Relaxed surfaces of RuTi2Mg2 (I4/mmm)

Miller indices refer to the conventional cell with roughly a = 3.0 Å, c = 19.0 Å. A slab's termination, or an adsorbate's site, needn't be the most stable one. Unless it was free, the lattice is the bulk crystal's, which may come from another functional.

A (001) slab (4 Mg, 2 Ru and 4 Ti atoms), relaxed in r2SCAN:
10
Lattice="3.0749 0 0 0 3.0749 0 0 0 31.4004" pbc="T T F"
Mg 0 0 7.431
Ti 1.537 1.537 9.457
Ru 0 0 10.969
Ti 1.537 1.537 12.476
Mg 0 0 14.583
Mg 1.537 1.537 16.817
Ti 0 0 18.925
Ru 1.537 1.537 20.432
Ti 0 0 21.943
Mg 1.537 1.537 23.97
